Relaxed structures: P-3m1 MgCl2(0001) on Pna21 MgSiN2(100)

8 cells of MgCl2(0001) on 3 of MgSiN2(100), with [1-100] along [010]; the film is strained by +3.2% and +2.9% in the plane and −1.8% along its normal. The learned potential PET-MAD placed the film on the substrate, for up to three pairs of terminations. DFT then relaxed up to 6 Å on each side of the interface, with the rest of the substrate held and the rest of the film rigid, and the same atoms of each slab alone.

The interface (64 Cl, 74 Mg, 84 N and 42 Si atoms), relaxed in r2SCAN+rVV10:
264
Lattice="0 6.4453 0 -14.9217 0 0 0 0 53.76" pbc="T T F"
N -14.527 5.487 7.183
N -9.553 5.487 7.183
N -4.579 5.487 7.183
Mg -12.517 5.611 7.23
Mg -7.543 5.611 7.23
Mg -2.569 5.611 7.23
N -14.227 2.598 7.53
N -9.253 2.598 7.53
N -4.279 2.598 7.53
Si -12.61 2.469 7.745
Si -7.636 2.469 7.745
Si -2.662 2.469 7.745
N -11.725 3.856 7.974
N -6.752 3.856 7.974
N -1.778 3.856 7.974
Si -9.965 4.114 8.036
Si -4.991 4.114 8.036
Si -0.017 4.114 8.036
Mg -9.952 0.757 8.081
Mg -4.978 0.757 8.081
Mg -0.004 0.757 8.081
N -12.037 0.973 8.28
N -7.063 0.973 8.28
N -2.089 0.973 8.28
N -14.557 4.202 9.803
N -9.584 4.202 9.803
N -4.61 4.202 9.803
Si -12.513 0.785 10.01
Si -7.539 0.785 10.01
Si -2.565 0.785 10.01
Mg -12.436 4.057 9.98
Mg -7.463 4.057 9.98
Mg -2.489 4.057 9.98
N -14.226 0.611 10.096
N -9.252 0.611 10.096
N -4.278 0.611 10.096
N -11.729 5.838 10.625
N -6.755 5.838 10.625
N -1.781 5.838 10.625
Si -9.998 5.625 10.718
Si -5.024 5.625 10.718
Si -0.05 5.625 10.718
Mg -9.95 2.423 10.782
Mg -4.976 2.423 10.782
Mg -0.002 2.423 10.782
N -12.056 2.216 10.914
N -7.082 2.216 10.914
N -2.108 2.216 10.914
N -14.539 5.444 12.41
N -9.565 5.444 12.41
N -4.591 5.444 12.41
Mg -12.437 5.654 12.542
Mg -7.463 5.654 12.542
Mg -2.489 5.654 12.542
Si -12.499 2.414 12.613
Si -7.525 2.414 12.613
Si -2.551 2.414 12.613
N -14.228 2.606 12.726
N -9.254 2.606 12.726
N -4.28 2.606 12.726
N -11.741 3.839 13.24
N -6.767 3.839 13.24
N -1.793 3.839 13.24
Mg -9.95 0.792 13.424
Mg -4.976 0.792 13.424
Mg -0.003 0.792 13.424
Si -10.012 4.031 13.353
Si -5.038 4.031 13.353
Si -0.065 4.031 13.353
N -12.052 1.001 13.556
N -7.078 1.001 13.556
N -2.104 1.001 13.556
N -14.539 4.224 15.041
N -9.565 4.224 15.041
N -4.591 4.224 15.041
Si -12.499 0.809 15.244
Si -7.525 0.809 15.244
Si -2.551 0.809 15.244
Mg -12.437 4.014 15.172
Mg -7.463 4.014 15.172
Mg -2.489 4.014 15.172
N -14.228 0.616 15.356
N -9.254 0.616 15.356
N -4.28 0.616 15.356
N -11.741 5.829 15.871
N -6.767 5.829 15.871
N -1.793 5.829 15.871
Si -10.012 5.637 15.983
Si -5.038 5.637 15.983
Si -0.065 5.637 15.983
Mg -9.95 2.431 16.055
Mg -4.976 2.431 16.055
Mg -0.003 2.431 16.055
N -12.052 2.221 16.187
N -7.078 2.221 16.187
N -2.104 2.221 16.187
N -14.539 5.444 17.671
N -9.565 5.444 17.671
N -4.591 5.444 17.671
Mg -12.437 5.654 17.803
Mg -7.463 5.654 17.803
Mg -2.489 5.654 17.803
Si -12.499 2.414 17.874
Si -7.525 2.414 17.874
Si -2.551 2.414 17.874
N -14.228 2.606 17.987
N -9.254 2.606 17.987
N -4.28 2.606 17.987
N -11.741 3.839 18.501
N -6.767 3.839 18.501
N -1.793 3.839 18.501
Si -10.012 4.031 18.614
Si -5.038 4.031 18.614
Si -0.065 4.031 18.614
Mg -9.95 0.792 18.685
Mg -4.976 0.792 18.685
Mg -0.003 0.792 18.685
N -12.052 1.001 18.817
N -7.078 1.001 18.817
N -2.104 1.001 18.817
N -14.545 4.222 20.315
N -9.573 4.225 20.326
N -4.603 4.236 20.311
Mg -12.437 4.03 20.449
Mg -2.487 4.022 20.437
Si -12.496 0.812 20.512
Si -7.519 0.817 20.511
Si -2.536 0.819 20.506
Mg -7.466 4.028 20.459
N -14.224 0.595 20.597
N -9.247 0.611 20.608
N -4.269 0.614 20.595
N -11.737 5.837 21.145
N -1.797 5.83 21.121
Mg -4.982 2.389 21.242
Si -10.021 5.662 21.244
Si -5.048 5.67 21.222
Si -0.081 5.651 21.223
N -6.769 5.846 21.154
Mg -14.91 2.377 21.273
Mg -9.991 2.376 21.277
N -12.107 2.244 21.415
N -7.082 2.232 21.435
N -2.104 2.246 21.402
N -4.572 5.489 22.937
N -14.554 5.469 22.952
N -9.52 5.484 22.981
Si -2.52 2.351 23.141
Mg -2.483 5.651 23.111
Si -12.483 2.318 23.182
Si -7.45 2.371 23.168
N -4.264 2.632 23.183
Mg -12.469 5.668 23.157
Mg -7.422 5.734 23.18
N -14.244 2.568 23.292
N -9.211 2.565 23.258
Si -10.098 3.968 23.498
Si -5.139 3.998 23.476
Si -0.187 3.97 23.504
N -11.722 3.826 23.648
N -1.805 3.836 23.69
N -6.76 3.873 23.696
N -12.087 0.943 24.018
N -2.232 0.945 24.002
Mg -10.122 0.847 24.099
Mg -4.716 0.847 24.072
Mg -0.158 0.802 24.114
N -6.928 1.034 24.102
Mg -7.202 1.323 26.044
Cl -9.353 2.279 26.514
Cl -5.15 2.443 26.623
Cl -14.74 5.709 26.585
Cl -7.31 5.459 26.734
Cl -3.614 5.621 26.701
Cl -12.907 2.437 26.805
Cl -1.621 2.429 26.819
Cl -10.92 5.581 26.757
Mg -1.701 4.566 28.047
Mg -12.826 4.549 28.069
Mg -10.994 1.294 28.16
Mg -3.535 1.306 28.189
Mg -14.722 1.417 28.164
Mg -5.447 4.639 28.327
Mg -9.085 4.71 28.407
Cl -12.918 0.226 29.383
Cl -1.619 0.224 29.386
Cl -11.002 3.469 29.413
Cl -7.276 3.484 29.363
Cl -3.502 3.496 29.423
Cl -14.725 3.596 29.414
Cl -9.282 0.329 29.519
Cl -5.276 0.28 29.458
Cl -12.875 2.421 32.49
Cl -9.145 2.421 32.49
Cl -5.415 2.421 32.49
Cl -1.684 2.421 32.49
Cl -14.741 5.644 32.49
Cl -11.01 5.644 32.49
Cl -7.28 5.644 32.49
Cl -3.549 5.644 32.49
Mg -14.741 1.347 33.814
Mg -11.01 1.347 33.814
Mg -7.28 1.347 33.814
Mg -3.55 1.347 33.814
Mg -12.876 4.57 33.814
Mg -9.145 4.57 33.814
Mg -5.415 4.57 33.814
Mg -1.684 4.57 33.814
Cl -12.876 0.273 35.139
Cl -9.145 0.273 35.139
Cl -5.415 0.273 35.139
Cl -1.685 0.273 35.139
Cl -14.741 3.496 35.139
Cl -11.011 3.496 35.139
Cl -7.28 3.496 35.139
Cl -3.55 3.496 35.139
Cl -12.875 2.421 38.227
Cl -9.145 2.421 38.227
Cl -5.415 2.421 38.227
Cl -1.684 2.421 38.227
Cl -14.741 5.644 38.227
Cl -11.01 5.644 38.227
Cl -7.28 5.644 38.227
Cl -3.549 5.644 38.227
Mg -14.741 1.347 39.551
Mg -11.01 1.347 39.551
Mg -7.28 1.347 39.551
Mg -3.55 1.347 39.551
Mg -12.876 4.57 39.551
Mg -9.145 4.57 39.551
Mg -5.415 4.57 39.551
Mg -1.684 4.57 39.551
Cl -12.876 0.273 40.876
Cl -9.145 0.273 40.876
Cl -5.415 0.273 40.876
Cl -1.685 0.273 40.876
Cl -14.741 3.496 40.876
Cl -11.011 3.496 40.876
Cl -7.28 3.496 40.876
Cl -3.55 3.496 40.876
Cl -12.882 2.428 43.958
Cl -9.152 2.428 43.958
Cl -5.421 2.428 43.958
Cl -1.691 2.428 43.958
Cl -14.748 5.651 43.958
Cl -11.017 5.651 43.958
Cl -7.287 5.651 43.958
Cl -3.556 5.651 43.958
Mg -14.75 1.355 45.282
Mg -11.019 1.355 45.282
Mg -7.289 1.355 45.282
Mg -3.559 1.355 45.282
Mg -12.885 4.577 45.282
Mg -9.154 4.577 45.282
Mg -5.424 4.577 45.282
Mg -1.693 4.577 45.282
Cl -12.881 0.278 46.617
Cl -9.151 0.278 46.617
Cl -5.42 0.278 46.617
Cl -1.69 0.278 46.617
Cl -14.746 3.501 46.617
Cl -11.016 3.501 46.617
Cl -7.286 3.501 46.617
Cl -3.555 3.501 46.617

The strained slab of P-3m1 MgCl2(0001) alone (64 Cl and 32 Mg atoms), relaxed in r2SCAN+rVV10:
96
Lattice="0 6.4453 0 -14.9217 0 0 0 0 33.6" pbc="T T F"
Cl -12.91 2.425 6.869
Cl -9.18 2.425 6.869
Cl -5.449 2.425 6.869
Cl -1.719 2.425 6.869
Cl -14.775 5.647 6.869
Cl -11.045 5.647 6.869
Cl -7.314 5.647 6.869
Cl -3.584 5.647 6.869
Mg -14.777 1.351 8.205
Mg -11.046 1.351 8.205
Mg -7.316 1.351 8.205
Mg -3.585 1.351 8.205
Mg -12.911 4.574 8.205
Mg -9.181 4.574 8.205
Mg -5.45 4.574 8.205
Mg -1.72 4.574 8.205
Cl -12.91 0.276 9.526
Cl -9.179 0.276 9.526
Cl -5.449 0.276 9.526
Cl -1.718 0.276 9.526
Cl -14.775 3.499 9.526
Cl -11.044 3.499 9.526
Cl -7.314 3.499 9.526
Cl -3.584 3.499 9.526
Cl -12.906 2.427 12.603
Cl -9.175 2.427 12.603
Cl -5.445 2.427 12.603
Cl -1.714 2.427 12.603
Cl -14.771 5.65 12.603
Cl -11.04 5.65 12.603
Cl -7.31 5.65 12.603
Cl -3.58 5.65 12.603
Mg -14.771 1.353 13.928
Mg -11.041 1.353 13.928
Mg -7.31 1.353 13.928
Mg -3.58 1.353 13.928
Mg -12.906 4.576 13.928
Mg -9.175 4.576 13.928
Mg -5.445 4.576 13.928
Mg -1.715 4.576 13.928
Cl -12.906 0.279 15.252
Cl -9.175 0.279 15.252
Cl -5.445 0.279 15.252
Cl -1.715 0.279 15.252
Cl -14.771 3.502 15.252
Cl -11.041 3.502 15.252
Cl -7.31 3.502 15.252
Cl -3.58 3.502 15.252
Cl -12.906 2.427 18.34
Cl -9.175 2.427 18.34
Cl -5.445 2.427 18.34
Cl -1.714 2.427 18.34
Cl -14.771 5.65 18.34
Cl -11.04 5.65 18.34
Cl -7.31 5.65 18.34
Cl -3.58 5.65 18.34
Mg -14.771 1.353 19.664
Mg -11.041 1.353 19.664
Mg -7.31 1.353 19.664
Mg -3.58 1.353 19.664
Mg -12.906 4.576 19.664
Mg -9.175 4.576 19.664
Mg -5.445 4.576 19.664
Mg -1.715 4.576 19.664
Cl -12.906 0.279 20.989
Cl -9.175 0.279 20.989
Cl -5.445 0.279 20.989
Cl -1.715 0.279 20.989
Cl -14.771 3.502 20.989
Cl -11.041 3.502 20.989
Cl -7.31 3.502 20.989
Cl -3.58 3.502 20.989
Cl -12.913 2.434 24.071
Cl -9.182 2.434 24.071
Cl -5.452 2.434 24.071
Cl -1.721 2.434 24.071
Cl -14.778 5.657 24.071
Cl -11.047 5.657 24.071
Cl -7.317 5.657 24.071
Cl -3.587 5.657 24.071
Mg -14.78 1.36 25.395
Mg -11.05 1.36 25.395
Mg -7.319 1.36 25.395
Mg -3.589 1.36 25.395
Mg -12.915 4.583 25.395
Mg -9.184 4.583 25.395
Mg -5.454 4.583 25.395
Mg -1.724 4.583 25.395
Cl -12.911 0.284 26.731
Cl -9.181 0.284 26.731
Cl -5.451 0.284 26.731
Cl -1.72 0.284 26.731
Cl -14.777 3.507 26.731
Cl -11.046 3.507 26.731
Cl -7.316 3.507 26.731
Cl -3.585 3.507 26.731
